Relaxed point defects in YTiSi (P4/nmm)

Each is one defect in a periodic cell, named by the atoms that it adds and removes. Nearby atoms may have rearranged, and its site needn't be the most stable one. Unless it was free, the lattice is the bulk crystal's, which may come from another functional.

One Y vacancy (Si16Ti16Y15, net moment 1.8 μB), relaxed in PBEsol:
47
Lattice="0 -7.987 7.5072 -7.987 0 7.5072 -15.9739 -15.9739 15.0145" pbc="T T T"
Si -1.031 -1.031 1.777
Y -5.022 -5.022 4.899
Y -0.985 -5.005 4.93
Y -5.005 -0.985 4.93
Ti -4.971 -6.989 7.515
Ti -6.989 -4.971 7.515
Si -8.979 -8.979 9.284
Si -4.999 -8.979 9.284
Si -8.979 -4.999 9.284
Si -4.999 -4.999 9.284
Y -6.989 -6.989 10.132
Y -12.992 -12.992 12.437
Y -8.955 -13.009 12.406
Y -13.009 -8.955 12.406
Y -8.972 -8.972 12.437
Si -10.982 -10.982 13.233
Si -6.989 -10.975 13.244
Si -10.975 -6.989 13.244
Ti -9.006 -14.976 15.022
Ti -10.979 -12.973 15.017
Ti -12.973 -10.979 15.017
Ti -8.991 -10.985 15.017
Ti -14.976 -9.006 15.022
Ti -10.985 -8.991 15.017
Ti -12.97 -14.976 15.086
Ti -14.976 -12.97 15.086
Si -12.946 -17.005 16.791
Si -17.005 -12.946 16.791
Si -12.946 -12.946 16.791
Y -10.964 -14.976 17.604
Y -14.976 -10.964 17.604
Y -10.982 -10.982 17.622
Y -16.942 -16.942 19.913
Si -18.969 -18.969 20.74
Si -14.976 -18.976 20.751
Si -18.976 -14.976 20.751
Si -14.976 -14.976 20.873
Ti -18.972 -20.96 22.524
Ti -20.96 -18.972 22.524
Ti -16.978 -18.966 22.524
Ti -18.966 -16.978 22.524
Ti -16.981 -22.963 22.594
Ti -22.963 -16.981 22.594
Y -18.987 -22.963 25.111
Y -22.963 -18.987 25.111
Y -18.969 -18.969 25.129
Si -22.963 -22.963 28.357

One Ti vacancy (Si16Ti15Y16), relaxed in PBEsol:
47
Lattice="0 -7.987 7.5072 -7.987 0 7.5072 -15.9739 -15.9739 15.0145" pbc="T T T"
Si -0.956 -0.983 1.745
Y -4.992 -4.981 4.918
Y -1.021 -4.969 4.918
Y -4.992 -0.937 4.927
Ti -4.992 -6.989 7.507
Ti -1.006 -6.989 7.487
Ti -6.983 -4.998 7.507
Ti -3.001 -4.998 7.507
Si -9.028 -8.97 9.253
Si -4.992 -8.984 9.295
Si -9.028 -5.008 9.253
Si -4.992 -4.993 9.295
Y -7 -6.989 10.097
Y -12.979 -13.04 12.434
Y -8.963 -12.956 12.425
Y -12.979 -8.996 12.425
Y -9.008 -9.009 12.425
Si -10.983 -6.989 13.227
Si -7.073 -6.989 13.177
Si -10.998 -11.025 13.269
Si -6.973 -10.939 13.269
Ti -8.978 -14.976 14.995
Ti -14.891 -13.063 15.014
Ti -11.066 -13.063 15.014
Ti -12.979 -10.975 15.034
Ti -8.985 -10.982 15.014
Ti -14.97 -8.979 15.014
Ti -10.988 -8.979 15.014
Si -16.929 -12.995 16.76
Si -12.979 -17.057 16.852
Si -12.979 -12.894 16.852
Y -14.914 -14.976 17.595
Y -11.043 -14.976 17.595
Y -14.999 -10.96 17.604
Y -10.959 -10.96 17.604
Y -16.95 -16.996 19.933
Si -18.885 -14.976 20.684
Si -14.975 -14.976 20.734
Si -14.96 -19.012 20.776
Si -18.985 -18.926 20.776
Ti -20.966 -18.977 22.542
Ti -16.972 -18.969 22.522
Ti -22.878 -16.888 22.522
Ti -19.053 -16.888 22.522
Y -18.958 -22.963 25.111
Y -22.986 -18.991 25.111
Y -18.946 -18.991 25.111

One Si vacancy (Si15Ti16Y16), relaxed in PBEsol:
47
Lattice="0 -7.987 7.5072 -7.987 0 7.5072 -15.9739 -15.9739 15.0145" pbc="T T T"
Si -1.004 -1.004 1.765
Y -4.968 -4.968 4.919
Y -1.003 -4.988 4.914
Y -4.988 -1.003 4.914
Ti -5 -6.989 7.526
Ti -1 -6.989 7.501
Ti -6.989 -5 7.526
Ti -3.008 -4.995 7.509
Ti -4.995 -3.008 7.509
Ti -6.989 -1 7.501
Si -8.982 -8.982 9.299
Si -4.995 -8.982 9.299
Si -8.982 -4.995 9.299
Si -4.995 -4.995 9.299
Y -6.989 -6.989 10.085
Y -12.975 -12.975 12.422
Y -9.009 -12.955 12.426
Y -12.955 -9.009 12.426
Y -8.99 -8.99 12.422
Si -10.982 -10.982 13.241
Si -6.989 -11.009 13.225
Si -11.009 -6.989 13.225
Ti -12.977 -14.976 15.008
Ti -8.977 -14.976 15.033
Ti -14.976 -12.977 15.008
Ti -10.969 -12.982 15.016
Ti -12.982 -10.969 15.016
Ti -8.982 -10.995 15.016
Ti -14.976 -8.977 15.033
Ti -10.995 -8.982 15.016
Si -12.974 -16.978 16.779
Si -16.978 -12.974 16.779
Si -12.974 -12.974 16.779
Y -14.976 -14.976 17.558
Y -10.994 -14.976 17.61
Y -14.976 -10.994 17.61
Y -10.982 -10.982 17.607
Y -16.996 -16.996 19.934
Si -18.969 -18.969 20.749
Si -14.976 -18.942 20.733
Si -18.942 -14.976 20.733
Ti -16.969 -18.956 22.523
Ti -18.956 -16.969 22.523
Y -18.957 -22.963 25.118
Y -22.963 -18.957 25.118
Y -18.969 -18.969 25.114
Si -22.963 -22.963 28.237
